Relaxed crystal structures

GdAg16Al7B8O32 (I-4), relaxed in r2SCAN:
{"group": "I-4", "cell": {"a": 9.732, "c": 15.054}, "sites": [["Gd", "2a", 0, 0, 0], ["Al", "2b", 0, 0, 0.5], ["Al", "4f", 0, 0.5, -0.0002], ["Al", "8g", 0.2552, 0.2613, 0.2549], ["Ag", "4e", 0, 0, 0.2491], ["Ag", "2c", 0, 0.5, 0.25], ["Ag", "2d", 0, 0.5, 0.75], ["Ag", "8g", 0.2608, 0.2533, -0.0076], ["Ag", "8g", 0.0004, 0.2489, 0.3751], ["Ag", "8g", -0.0041, 0.2647, 0.8707], ["B", "8g", 0.0178, 0.2583, 0.1295], ["B", "8g", -0.0037, 0.2478, 0.6274], ["O", "8g", 0.0944, 0.1541, 0.08], ["O", "8g", 0.5523, 0.1359, 0.071], ["O", "8g", 0.0451, 0.6398, 0.0679], ["O", "8g", 0.0521, 0.1378, 0.569], ["O", "8g", 0.3087, 0.4029, 0.3201], ["O", "8g", 0.8225, 0.3817, 0.3103], ["O", "8g", 0.296, 0.8954, 0.3102], ["O", "8g", 0.3053, 0.3772, 0.8207]]}

LiGdAg15Al7B8O32 (P1), relaxed in r2SCAN:
{"group": "P1", "cell": {"a": 9.708, "b": 9.668, "c": 10.101, "alpha": 61.18, "beta": 61.05, "gamma": 89.17}, "sites": [["Li", "1a", -0.0193, 0.97, 0.0158], ["Al", "1a", 0.4919, -0.0074, 0.0047], ["Al", "1a", 0.008, 0.5121, -0.003], ["Al", "1a", 0.5023, 0.5022, 0.0034], ["Al", "1a", 0.0023, -0.0009, 0.4969], ["Al", "1a", 0.5069, -0.0009, 0.4981], ["Al", "1a", -0.0037, 0.4959, 0.5098], ["Al", "1a", 0.5064, 0.5047, 0.4977], ["Ag", "1a", 0.2608, 0.2429, 0.0205], ["Ag", "1a", 0.7294, 0.2473, 0.0042], ["Ag", "1a", 0.2448, 0.7648, -0.0067], ["Ag", "1a", 0.7468, 0.7501, 0.0072], ["Ag", "1a", 0.2525, 0.2415, 0.4952], ["Ag", "1a", 0.7479, 0.2299, 0.5052], ["Ag", "1a", 0.2474, 0.7553, 0.4992], ["Ag", "1a", 0.751, 0.7603, 0.4944], ["Ag", "1a", 0.1264, 0.3775, 0.2563], ["Ag", "1a", 0.6329, 0.3769, 0.248], ["Ag", "1a", 0.1124, 0.8813, 0.2317], ["Ag", "1a", 0.6399, 0.8827, 0.2363], ["Gd", "1a", 0.1028, 0.3001, 0.8201], ["Ag", "1a", 0.6263, 0.3734, 0.7478], ["Ag", "1a", 0.1194, 0.884, 0.7622], ["Ag", "1a", 0.6272, 0.8668, 0.7533], ["B", "1a", 0.3776, 0.1215, 0.2536], ["B", "1a", 0.8875, 0.1353, 0.2349], ["B", "1a", 0.3703, 0.6208, 0.2607], ["B", "1a", 0.8661, 0.6135, 0.2652], ["B", "1a", 0.3704, 0.1254, 0.7495], ["B", "1a", 0.8668, 0.1266, 0.7484], ["B", "1a", 0.3796, 0.6251, 0.7488], ["B", "1a", 0.8824, 0.6225, 0.7537], ["O", "1a", 0.0048, 0.093, 0.111], ["O", "1a", 0.4859, 0.0623, 0.1395], ["O", "1a", 0.9913, 0.5625, 0.147], ["O", "1a", 0.4853, 0.5665, 0.1452], ["O", "1a", 0.983, 0.0708, 0.634], ["O", "1a", 0.4881, 0.0752, 0.6315], ["O", "1a", 0.991, 0.5398, 0.665], ["O", "1a", 0.4967, 0.5681, 0.6385], ["O", "1a", 0.8507, 0.7683, 0.1606], ["O", "1a", 0.3648, 0.7877, 0.1449], ["O", "1a", 0.8909, 0.3079, 0.1098], ["O", "1a", 0.3835, 0.2952, 0.1373], ["O", "1a", 0.8925, 0.7896, 0.6205], ["O", "1a", 0.3836, 0.7941, 0.6326], ["O", "1a", 0.8672, 0.2958, 0.6298], ["O", "1a", 0.3696, 0.3041, 0.6392], ["O", "1a", 0.2034, 0.0311, 0.8477], ["O", "1a", 0.6981, 0.0098, 0.8602], ["O", "1a", 0.2095, 0.5091, 0.8563], ["O", "1a", 0.7106, 0.5176, 0.8708], ["O", "1a", 0.2097, 0.0139, 0.3657], ["O", "1a", 0.7171, 0.0249, 0.3516], ["O", "1a", 0.2029, 0.5012, 0.3827], ["O", "1a", 0.7038, 0.4862, 0.3861], ["O", "1a", 0.9164, 0.1325, 0.8607], ["O", "1a", 0.4203, 0.1192, 0.8703], ["O", "1a", 0.939, 0.6376, 0.86], ["O", "1a", 0.4244, 0.6212, 0.8725], ["O", "1a", 0.9407, 0.1304, 0.3518], ["O", "1a", 0.4361, 0.1226, 0.3628], ["O", "1a", 0.9257, 0.6209, 0.3758], ["O", "1a", 0.4264, 0.625, 0.3718]]}

EuAg15BeAl7B8O32 (P1), relaxed in r2SCAN:
{"group": "P1", "cell": {"a": 9.733, "b": 9.706, "c": 10.046, "alpha": 60.94, "beta": 61.02, "gamma": 89.8}, "sites": [["Be", "1a", -0.0044, 0.9906, -0.0018], ["Al", "1a", 0.4897, -0.0101, 0.0072], ["Al", "1a", 0.0077, 0.5107, -0.0044], ["Al", "1a", 0.4993, 0.5015, 0.0072], ["Al", "1a", -0.0024, 0.0021, 0.4942], ["Al", "1a", 0.5061, -0.0012, 0.4956], ["Al", "1a", -0.0079, 0.5, 0.5069], ["Al", "1a", 0.5108, 0.5023, 0.4973], ["Ag", "1a", 0.2539, 0.2436, 0.0145], ["Ag", "1a", 0.7322, 0.2409, 0.0066], ["Ag", "1a", 0.2549, 0.7638, -0.0085], ["Ag", "1a", 0.7452, 0.7467, 0.0092], ["Ag", "1a", 0.2529, 0.2379, 0.493], ["Ag", "1a", 0.7524, 0.2444, 0.4975], ["Ag", "1a", 0.2484, 0.7603, 0.4988], ["Ag", "1a", 0.7501, 0.7583, 0.4954], ["Ag", "1a", 0.1239, 0.3781, 0.2561], ["Ag", "1a", 0.6344, 0.3746, 0.2465], ["Ag", "1a", 0.1158, 0.8864, 0.2342], ["Ag", "1a", 0.6397, 0.8758, 0.2377], ["Eu", "1a", 0.1142, 0.3427, 0.7744], ["Ag", "1a", 0.6206, 0.3677, 0.7583], ["Ag", "1a", 0.1227, 0.8822, 0.7533], ["Ag", "1a", 0.6253, 0.8729, 0.7503], ["B", "1a", 0.374, 0.1228, 0.2511], ["B", "1a", 0.8858, 0.1319, 0.226], ["B", "1a", 0.3663, 0.6167, 0.2687], ["B", "1a", 0.8823, 0.633, 0.2444], ["B", "1a", 0.3669, 0.1222, 0.7515], ["B", "1a", 0.8673, 0.1191, 0.7564], ["B", "1a", 0.3806, 0.6233, 0.75], ["B", "1a", 0.8761, 0.6262, 0.7541], ["O", "1a", 0.9981, 0.0847, 0.1017], ["O", "1a", 0.4828, 0.0667, 0.1359], ["O", "1a", 0.9984, 0.5726, 0.1354], ["O", "1a", 0.4796, 0.5626, 0.1531], ["O", "1a", 0.9804, 0.0761, 0.6285], ["O", "1a", 0.486, 0.0699, 0.6339], ["O", "1a", 0.9865, 0.5589, 0.6509], ["O", "1a", 0.4963, 0.5621, 0.6426], ["O", "1a", 0.8855, 0.7999, 0.1275], ["O", "1a", 0.3627, 0.7831, 0.1527], ["O", "1a", 0.8912, 0.3061, 0.1058], ["O", "1a", 0.3777, 0.2951, 0.137], ["O", "1a", 0.8787, 0.7935, 0.6293], ["O", "1a", 0.3884, 0.7916, 0.6277], ["O", "1a", 0.8651, 0.2934, 0.6461], ["O", "1a", 0.3788, 0.2986, 0.6329], ["O", "1a", 0.195, 0.021, 0.8547], ["O", "1a", 0.6967, 0.0051, 0.8677], ["O", "1a", 0.2101, 0.5103, 0.859], ["O", "1a", 0.7064, 0.5134, 0.8778], ["O", "1a", 0.2043, 0.0126, 0.3663], ["O", "1a", 0.7139, 0.022, 0.3464], ["O", "1a", 0.197, 0.4952, 0.3963], ["O", "1a", 0.714, 0.5137, 0.359], ["O", "1a", 0.9213, 0.1108, 0.873], ["O", "1a", 0.4142, 0.1111, 0.8754], ["O", "1a", 0.9377, 0.6371, 0.8598], ["O", "1a", 0.4266, 0.622, 0.8716], ["O", "1a", 0.9397, 0.1285, 0.3434], ["O", "1a", 0.4328, 0.1211, 0.3625], ["O", "1a", 0.9311, 0.6286, 0.3653], ["O", "1a", 0.421, 0.6199, 0.3824]]}

GdAg15Al7[BO3(OH)](BO4)7 (P1), relaxed in r2SCAN:
{"group": "P1", "cell": {"a": 9.765, "b": 9.637, "c": 10.153, "alpha": 61.44, "beta": 60.72, "gamma": 89.8}, "sites": [["H", "1a", 0.9752, 0.8684, 0.0742], ["Al", "1a", 0.4925, 0.9973, 0.0037], ["Al", "1a", 0.0092, 0.5015, 0.9923], ["Al", "1a", 0.5012, 0.5032, 0.0032], ["Al", "1a", 0.0024, 1.0019, 0.5025], ["Al", "1a", 0.5034, 0.9926, 0.5053], ["Al", "1a", 1.0002, 0.4966, 0.5061], ["Al", "1a", 0.5044, 0.5074, 0.4931], ["Ag", "1a", 0.266, 0.2456, 0.0254], ["Ag", "1a", 0.7335, 0.2566, 0.0007], ["Ag", "1a", 0.2545, 0.761, 0.9893], ["Ag", "1a", 0.7529, 0.756, -0.0039], ["Ag", "1a", 0.2552, 0.2451, 0.4934], ["Ag", "1a", 0.7423, 0.2423, 0.5048], ["Ag", "1a", 0.2468, 0.7481, 0.5045], ["Ag", "1a", 0.7582, 0.7504, 0.4975], ["Ag", "1a", 0.1266, 0.3801, 0.2551], ["Ag", "1a", 0.6328, 0.375, 0.2451], ["Ag", "1a", 0.1244, 0.8771, 0.2398], ["Ag", "1a", 0.6583, 0.8995, 0.22], ["Gd", "1a", 0.0945, 0.2395, 0.862], ["Ag", "1a", 0.629, 0.38, 0.7434], ["Ag", "1a", 0.1186, 0.8858, 0.765], ["Ag", "1a", 0.627, 0.8676, 0.7495], ["B", "1a", 0.3781, 0.1197, 0.2589], ["B", "1a", 0.8845, 0.122, 0.254], ["B", "1a", 0.374, 0.6256, 0.2554], ["B", "1a", 0.8776, 0.6112, 0.2559], ["B", "1a", 0.3737, 0.1241, 0.7513], ["B", "1a", 0.8624, 0.1262, 0.7512], ["B", "1a", 0.3769, 0.6186, 0.7497], ["B", "1a", 0.8803, 0.6247, 0.7507], ["O", "1a", 0.0001, 0.0643, 0.1488], ["O", "1a", 0.4847, 0.0643, 0.1405], ["O", "1a", 0.9939, 0.5604, 0.1373], ["O", "1a", 0.4898, 0.576, 0.1359], ["O", "1a", 0.9847, 0.0716, 0.6401], ["O", "1a", 0.4863, 0.0693, 0.6381], ["O", "1a", 0.9883, 0.5579, 0.6481], ["O", "1a", 0.4994, 0.5721, 0.6307], ["O", "1a", 0.8744, 0.7805, 0.1422], ["O", "1a", 0.3639, 0.7912, 0.1436], ["O", "1a", 0.8942, 0.2915, 0.1157], ["O", "1a", 0.3825, 0.2937, 0.1478], ["O", "1a", 0.8837, 0.7941, 0.6311], ["O", "1a", 0.3747, 0.7876, 0.6422], ["O", "1a", 0.8677, 0.2956, 0.6291], ["O", "1a", 0.3732, 0.3009, 0.6359], ["O", "1a", 0.2029, 0.0247, 0.8609], ["O", "1a", 0.6949, 0.0084, 0.8583], ["O", "1a", 0.2103, 0.4963, 0.8568], ["O", "1a", 0.7073, 0.5164, 0.8684], ["O", "1a", 0.2086, 0.0115, 0.3755], ["O", "1a", 0.7128, 0.0114, 0.3697], ["O", "1a", 0.207, 0.5029, 0.3785], ["O", "1a", 0.7071, 0.5049, 0.3635], ["O", "1a", 0.9001, 0.1284, 0.8711], ["O", "1a", 0.4255, 0.1265, 0.8667], ["O", "1a", 0.9352, 0.6281, 0.8639], ["O", "1a", 0.4216, 0.6128, 0.8736], ["O", "1a", 0.933, 0.1313, 0.3675], ["O", "1a", 0.4408, 0.1203, 0.3651], ["O", "1a", 0.9315, 0.6148, 0.3668], ["O", "1a", 0.435, 0.6337, 0.3603]]}

Ag15Al7Cm[BO3(OH)](BO4)7 (P1), relaxed in r2SCAN:
{"group": "P1", "cell": {"a": 9.774, "b": 9.649, "c": 10.148, "alpha": 61.31, "beta": 60.77, "gamma": 89.71}, "sites": [["H", "1a", 0.976, 0.8695, 0.0726], ["Al", "1a", 0.4915, 0.9967, 0.0027], ["Al", "1a", 0.009, 0.5024, 0.9941], ["Al", "1a", 0.5015, 0.5033, 0.0032], ["Al", "1a", 0.0022, 0.0006, 0.5027], ["Al", "1a", 0.5044, 0.9932, 0.5031], ["Al", "1a", 0.0005, 0.4962, 0.5072], ["Al", "1a", 0.506, 0.5081, 0.4922], ["Ag", "1a", 0.267, 0.247, 0.0216], ["Ag", "1a", 0.7317, 0.2554, 0.0027], ["Ag", "1a", 0.2544, 0.7618, 0.9891], ["Ag", "1a", 0.7523, 0.756, 0.9968], ["Ag", "1a", 0.2544, 0.2439, 0.4921], ["Ag", "1a", 0.7431, 0.2432, 0.5034], ["Ag", "1a", 0.2458, 0.7478, 0.5049], ["Ag", "1a", 0.7569, 0.7502, 0.4979], ["Ag", "1a", 0.1266, 0.3785, 0.2558], ["Ag", "1a", 0.633, 0.3757, 0.2453], ["Ag", "1a", 0.1237, 0.8786, 0.2385], ["Ag", "1a", 0.658, 0.8987, 0.2194], ["Cm", "1a", 0.0944, 0.2451, 0.8548], ["Ag", "1a", 0.6296, 0.3793, 0.7434], ["Ag", "1a", 0.1199, 0.8846, 0.7637], ["Ag", "1a", 0.6276, 0.8668, 0.7481], ["B", "1a", 0.3778, 0.1199, 0.2573], ["B", "1a", 0.8842, 0.1229, 0.2534], ["B", "1a", 0.3739, 0.6252, 0.2561], ["B", "1a", 0.8788, 0.6123, 0.2564], ["B", "1a", 0.3755, 0.125, 0.7476], ["B", "1a", 0.8602, 0.1239, 0.752], ["B", "1a", 0.3772, 0.6196, 0.7498], ["B", "1a", 0.8806, 0.6236, 0.7521], ["O", "1a", 0.0005, 0.0675, 0.1457], ["O", "1a", 0.4837, 0.0646, 0.1387], ["O", "1a", 0.9951, 0.5611, 0.1386], ["O", "1a", 0.4891, 0.5745, 0.1375], ["O", "1a", 0.9834, 0.0701, 0.6409], ["O", "1a", 0.4877, 0.0684, 0.6366], ["O", "1a", 0.9881, 0.5542, 0.652], ["O", "1a", 0.4978, 0.57, 0.6328], ["O", "1a", 0.8756, 0.7812, 0.1418], ["O", "1a", 0.3634, 0.7905, 0.1436], ["O", "1a", 0.8921, 0.2932, 0.1184], ["O", "1a", 0.3819, 0.2942, 0.1461], ["O", "1a", 0.8855, 0.7926, 0.6298], ["O", "1a", 0.3765, 0.7884, 0.6395], ["O", "1a", 0.8683, 0.2952, 0.6297], ["O", "1a", 0.3783, 0.3015, 0.6294], ["O", "1a", 0.2042, 0.027, 0.8559], ["O", "1a", 0.6931, 0.0082, 0.8555], ["O", "1a", 0.2103, 0.4995, 0.8587], ["O", "1a", 0.7076, 0.516, 0.8698], ["O", "1a", 0.2085, 0.0119, 0.3746], ["O", "1a", 0.7135, 0.0115, 0.3678], ["O", "1a", 0.2071, 0.5024, 0.3802], ["O", "1a", 0.7089, 0.5064, 0.3638], ["O", "1a", 0.8931, 0.1211, 0.8772], ["O", "1a", 0.4248, 0.126, 0.8653], ["O", "1a", 0.935, 0.6285, 0.8649], ["O", "1a", 0.4239, 0.6154, 0.8719], ["O", "1a", 0.932, 0.1296, 0.3685], ["O", "1a", 0.4412, 0.1204, 0.3631], ["O", "1a", 0.9324, 0.6162, 0.3678], ["O", "1a", 0.4357, 0.6346, 0.3599]]}

Ag16FeAl7B8O32 (I-4), relaxed in r2SCAN:
{"group": "I-4", "cell": {"a": 9.68, "c": 14.935}, "sites": [["Fe", "2a", 0, 0, 0], ["Al", "2b", 0, 0, 0.5], ["Al", "4f", 0, 0.5, 0.0001], ["Al", "8g", 0.251, 0.2513, 0.2507], ["Ag", "4e", 0, 0, 0.2496], ["Ag", "2c", 0, 0.5, 0.25], ["Ag", "2d", 0, 0.5, 0.75], ["Ag", "8g", 0.2524, 0.2503, -0.0018], ["Ag", "8g", 0, 0.2489, 0.375], ["Ag", "8g", 0.0009, 0.2499, 0.8761], ["B", "8g", 0.0028, 0.2536, 0.1272], ["B", "8g", -0.0003, 0.2501, 0.6254], ["O", "8g", 0.0662, 0.144, 0.0717], ["O", "8g", 0.5566, 0.1375, 0.0681], ["O", "8g", 0.0556, 0.6374, 0.0686], ["O", "8g", 0.0561, 0.1382, 0.5679], ["O", "8g", 0.3068, 0.3906, 0.3177], ["O", "8g", 0.8115, 0.3874, 0.3152], ["O", "8g", 0.3059, 0.8885, 0.3172], ["O", "8g", 0.3064, 0.3869, 0.818]]}

Ag16MnAl7SiB7O32 (P1), relaxed in r2SCAN:
{"group": "P1", "cell": {"a": 9.76, "b": 9.7, "c": 10.184, "alpha": 61.84, "beta": 61.33, "gamma": 89.88}, "sites": [["Mn", "1a", 0.0063, -0.0198, -0.0089], ["Al", "1a", 0.5009, -0.0012, -0.0006], ["Al", "1a", 0.0025, 0.5142, 0.9924], ["Al", "1a", 0.4999, 0.5009, -0.0011], ["Al", "1a", 0.0065, -0.0016, 0.5095], ["Al", "1a", 0.4961, -0.0022, 0.5018], ["Al", "1a", -0.002, 0.5003, 0.501], ["Al", "1a", 0.494, 0.4936, 0.5046], ["Ag", "1a", 0.2693, 0.2607, 0.9828], ["Ag", "1a", 0.7452, 0.2601, -0.0123], ["Ag", "1a", 0.2462, 0.7426, 0.0085], ["Ag", "1a", 0.7485, 0.7519, 1.001], ["Ag", "1a", 0.247, 0.2504, 0.5063], ["Ag", "1a", 0.747, 0.2485, 0.5155], ["Ag", "1a", 0.25, 0.7485, 0.4984], ["Ag", "1a", 0.7457, 0.7384, 0.5098], ["Ag", "1a", 0.1324, 0.3852, 0.2429], ["Ag", "1a", 0.6148, 0.377, 0.2534], ["Ag", "1a", 0.1273, 0.8657, 0.2489], ["Ag", "1a", 0.6197, 0.8769, 0.2407], ["Ag", "1a", 0.1205, 0.363, 0.7594], ["Ag", "1a", 0.6249, 0.376, 0.7481], ["Ag", "1a", 0.126, 0.8746, 0.7495], ["Ag", "1a", 0.6233, 0.8714, 0.7538], ["B", "1a", 0.3763, 0.1251, 0.2507], ["Si", "1a", 0.8832, 0.1274, 0.25], ["B", "1a", 0.3723, 0.6229, 0.2524], ["B", "1a", 0.8577, 0.6135, 0.2646], ["B", "1a", 0.3866, 0.121, 0.7419], ["B", "1a", 0.8736, 0.13, 0.7515], ["B", "1a", 0.3736, 0.6253, 0.7494], ["B", "1a", 0.8766, 0.6302, 0.746], ["O", "1a", 0.0163, 0.0698, 0.1319], ["O", "1a", 0.487, 0.0679, 0.1372], ["O", "1a", 0.9808, 0.5726, 0.1385], ["O", "1a", 0.4859, 0.5708, 0.1352], ["O", "1a", 0.9915, 0.0708, 0.643], ["O", "1a", 0.5101, 0.0792, 0.6182], ["O", "1a", 0.988, 0.5731, 0.6341], ["O", "1a", 0.4841, 0.5676, 0.6369], ["O", "1a", 0.8368, 0.7714, 0.1713], ["O", "1a", 0.3761, 0.7938, 0.1397], ["O", "1a", 0.8787, 0.3094, 0.1264], ["O", "1a", 0.3787, 0.2945, 0.1349], ["O", "1a", 0.8775, 0.7988, 0.6322], ["O", "1a", 0.3758, 0.794, 0.6356], ["O", "1a", 0.8769, 0.2963, 0.6307], ["O", "1a", 0.3747, 0.2876, 0.639], ["O", "1a", 0.2335, 0.9989, 0.844], ["O", "1a", 0.7063, 0.0133, 0.8612], ["O", "1a", 0.2042, 0.5149, 0.8636], ["O", "1a", 0.707, 0.5182, 0.862], ["O", "1a", 0.2086, 0.0128, 0.3674], ["O", "1a", 0.7005, 0.0031, 0.3691], ["O", "1a", 0.2029, 0.5136, 0.3613], ["O", "1a", 0.6955, 0.491, 0.3786], ["O", "1a", 0.9187, 0.1388, 0.8642], ["O", "1a", 0.4357, 0.1218, 0.8601], ["O", "1a", 0.9316, 0.6326, 0.8584], ["O", "1a", 0.4294, 0.6231, 0.8636], ["O", "1a", 0.9359, 0.1294, 0.379], ["O", "1a", 0.4348, 0.1265, 0.3611], ["O", "1a", 0.9176, 0.6145, 0.375], ["O", "1a", 0.4221, 0.6145, 0.3716]]}

GdAg15Al7[BO3(OH)](BO4)7 (P1), relaxed in r2SCAN:
{"group": "P1", "cell": {"a": 8.599, "b": 8.503, "c": 10.873, "alpha": 77.24, "beta": 76.29, "gamma": 107.43}, "sites": [["H", "1a", 0.046, 0.1445, -0.0041], ["Al", "1a", 0.3751, 0.8725, 0.2511], ["Al", "1a", 0.7493, 0.7501, 0.5001], ["Al", "1a", 0.121, 0.6224, 0.7545], ["Al", "1a", 0.5071, 0.5013, -0.0018], ["Al", "1a", 0.8713, 0.3694, 0.2497], ["Al", "1a", 0.2512, 0.2487, 0.5008], ["Al", "1a", 0.6221, 0.1265, 0.7472], ["Ag", "1a", 0.2877, 0.7636, 1.0046], ["Ag", "1a", 0.6121, 0.6186, 0.2585], ["Ag", "1a", 0.0005, 0.4949, 0.5047], ["Ag", "1a", 0.3748, 0.372, 0.7518], ["Ag", "1a", 0.7404, 0.245, -0.0028], ["Ag", "1a", 0.1162, 0.1139, 0.2502], ["Ag", "1a", 0.5118, 0.0022, 0.4881], ["Ag", "1a", 0.8674, 0.8792, 0.7401], ["Gd", "1a", 0.9609, 0.7675, 0.997], ["Ag", "1a", 0.2476, 0.4895, 0.2555], ["Ag", "1a", 0.6244, 0.3728, 0.501], ["Ag", "1a", 0.9928, 0.227, 0.7594], ["Ag", "1a", 0.3529, 0.1248, 0.0092], ["Ag", "1a", 0.7712, 0.9965, 0.2258], ["Ag", "1a", 0.1238, 0.8715, 0.5033], ["Ag", "1a", 0.4991, 0.7484, 0.7479], ["B", "1a", 0.2589, 0.0027, 0.7492], ["B", "1a", 0.6275, 0.8824, 0.9934], ["B", "1a", -0.0003, 0.7457, 0.2541], ["B", "1a", 0.3725, 0.6242, 0.5039], ["B", "1a", 0.7526, 0.5006, 0.7514], ["B", "1a", 0.1316, 0.3991, 0.0011], ["B", "1a", 0.5013, 0.2481, 0.249], ["B", "1a", 0.8771, 0.1269, 0.4979], ["O", "1a", 0.2036, 0.9913, 0.8895], ["O", "1a", 0.5534, 0.8578, 0.1401], ["O", "1a", 0.9232, 0.7241, 0.3947], ["O", "1a", 0.3006, 0.609, 0.6465], ["O", "1a", 0.6876, 0.4889, 0.892], ["O", "1a", 0.0583, 0.3631, 0.1448], ["O", "1a", 0.4305, 0.2352, 0.3907], ["O", "1a", 0.8044, 0.1144, 0.6396], ["O", "1a", 0.0315, 0.2526, 0.9618], ["O", "1a", 0.397, 0.0922, 0.2229], ["O", "1a", 0.7801, 0.9708, 0.4701], ["O", "1a", 0.1368, 0.839, 0.7381], ["O", "1a", 0.5358, 0.7207, 0.9681], ["O", "1a", 0.898, 0.5907, 0.2175], ["O", "1a", 0.2753, 0.4677, 0.4763], ["O", "1a", 0.6489, 0.3459, 0.7231], ["O", "1a", 0.9931, 0.8949, 0.1623], ["O", "1a", 0.3599, 0.7796, 0.4179], ["O", "1a", 0.7416, 0.657, 0.6645], ["O", "1a", 0.1082, 0.5541, 0.9257], ["O", "1a", 0.4941, 0.4068, 0.1636], ["O", "1a", 0.8657, 0.2827, 0.4134], ["O", "1a", 0.2415, 0.1542, 0.6647], ["O", "1a", 0.5948, 0.0288, 0.9151], ["O", "1a", 0.8083, 0.9149, 0.955], ["O", "1a", 0.1817, 0.7545, 0.2274], ["O", "1a", 0.5562, 0.6416, 0.4739], ["O", "1a", 0.9351, 0.5138, 0.7208], ["O", "1a", 0.3125, 0.4121, 0.9664], ["O", "1a", 0.6831, 0.258, 0.2199], ["O", "1a", 0.0612, 0.1419, 0.4693], ["O", "1a", 0.4406, 0.0158, 0.7063]]}

Ag2AlBO4 (I-4), relaxed in HSEsol:
{"group": "I-4", "cell": {"a": 4.778, "c": 7.422}, "sites": [["Ag", "2a", 0, 0, 0], ["Ag", "2c", 0, 0.5, 0.25], ["Al", "2b", 0, 0, 0.5], ["B", "2d", 0, 0.5, 0.75], ["O", "8g", 0.1179, 0.2765, 0.6358]]}

GdAg15Al7[BO3(OH)](BO4)7 (P1), relaxed in HSEsol:
{"group": "P1", "cell": {"a": 9.653, "b": 9.524, "c": 10.094, "alpha": 61.61, "beta": 60.83, "gamma": 89.81}, "sites": [["H", "1a", 0.9754, 0.8695, 0.0719], ["Al", "1a", 0.4927, 0.9975, 0.0036], ["Al", "1a", 0.0092, 0.5019, 0.9923], ["Al", "1a", 0.501, 0.5031, 0.0034], ["Al", "1a", 0.0021, 0.0022, 0.5024], ["Al", "1a", 0.5037, 0.9922, 0.5052], ["Al", "1a", -0.0002, 0.4971, 0.5058], ["Al", "1a", 0.5042, 0.507, 0.4932], ["Ag", "1a", 0.2663, 0.245, 0.0262], ["Ag", "1a", 0.7343, 0.2568, 0], ["Ag", "1a", 0.2546, 0.7613, 0.9896], ["Ag", "1a", 0.753, 0.7563, 0.9962], ["Ag", "1a", 0.2549, 0.2452, 0.4946], ["Ag", "1a", 0.7426, 0.2432, 0.5039], ["Ag", "1a", 0.2466, 0.7469, 0.5056], ["Ag", "1a", 0.7584, 0.7505, 0.4972], ["Ag", "1a", 0.1259, 0.3803, 0.2556], ["Ag", "1a", 0.6323, 0.375, 0.2448], ["Ag", "1a", 0.1245, 0.8762, 0.2417], ["Ag", "1a", 0.6568, 0.8987, 0.2214], ["Gd", "1a", 0.0949, 0.2384, 0.8635], ["Ag", "1a", 0.6288, 0.3801, 0.7432], ["Ag", "1a", 0.1194, 0.8856, 0.763], ["Ag", "1a", 0.6265, 0.8674, 0.7497], ["B", "1a", 0.378, 0.1197, 0.2594], ["B", "1a", 0.8851, 0.1223, 0.2534], ["B", "1a", 0.374, 0.6255, 0.2552], ["B", "1a", 0.8776, 0.6121, 0.255], ["B", "1a", 0.3737, 0.1234, 0.7516], ["B", "1a", 0.8621, 0.1265, 0.7508], ["B", "1a", 0.3768, 0.6179, 0.7502], ["B", "1a", 0.88, 0.6249, 0.7508], ["O", "1a", 0.0034, 0.0652, 0.1484], ["O", "1a", 0.4864, 0.0645, 0.1408], ["O", "1a", 0.9958, 0.5615, 0.1367], ["O", "1a", 0.4917, 0.5758, 0.1362], ["O", "1a", 0.9866, 0.0729, 0.6394], ["O", "1a", 0.4881, 0.0681, 0.6391], ["O", "1a", 0.9899, 0.5594, 0.6469], ["O", "1a", 0.5004, 0.5711, 0.6315], ["O", "1a", 0.873, 0.781, 0.142], ["O", "1a", 0.3626, 0.7909, 0.1436], ["O", "1a", 0.8928, 0.2911, 0.116], ["O", "1a", 0.3798, 0.2932, 0.1493], ["O", "1a", 0.8805, 0.794, 0.6327], ["O", "1a", 0.3727, 0.7867, 0.6425], ["O", "1a", 0.8649, 0.2956, 0.6297], ["O", "1a", 0.3717, 0.2996, 0.6364], ["O", "1a", 0.2026, 0.0224, 0.861], ["O", "1a", 0.6952, 0.0068, 0.8577], ["O", "1a", 0.2104, 0.494, 0.8577], ["O", "1a", 0.7074, 0.5143, 0.8681], ["O", "1a", 0.2086, 0.0092, 0.3758], ["O", "1a", 0.7137, 0.0097, 0.3684], ["O", "1a", 0.2071, 0.5018, 0.3771], ["O", "1a", 0.7073, 0.5038, 0.3619], ["O", "1a", 0.8997, 0.1306, 0.8701], ["O", "1a", 0.4252, 0.128, 0.8667], ["O", "1a", 0.9351, 0.6297, 0.8635], ["O", "1a", 0.422, 0.615, 0.8728], ["O", "1a", 0.9328, 0.1333, 0.3672], ["O", "1a", 0.4409, 0.1223, 0.3652], ["O", "1a", 0.9307, 0.6168, 0.3665], ["O", "1a", 0.4344, 0.6347, 0.3605]]}
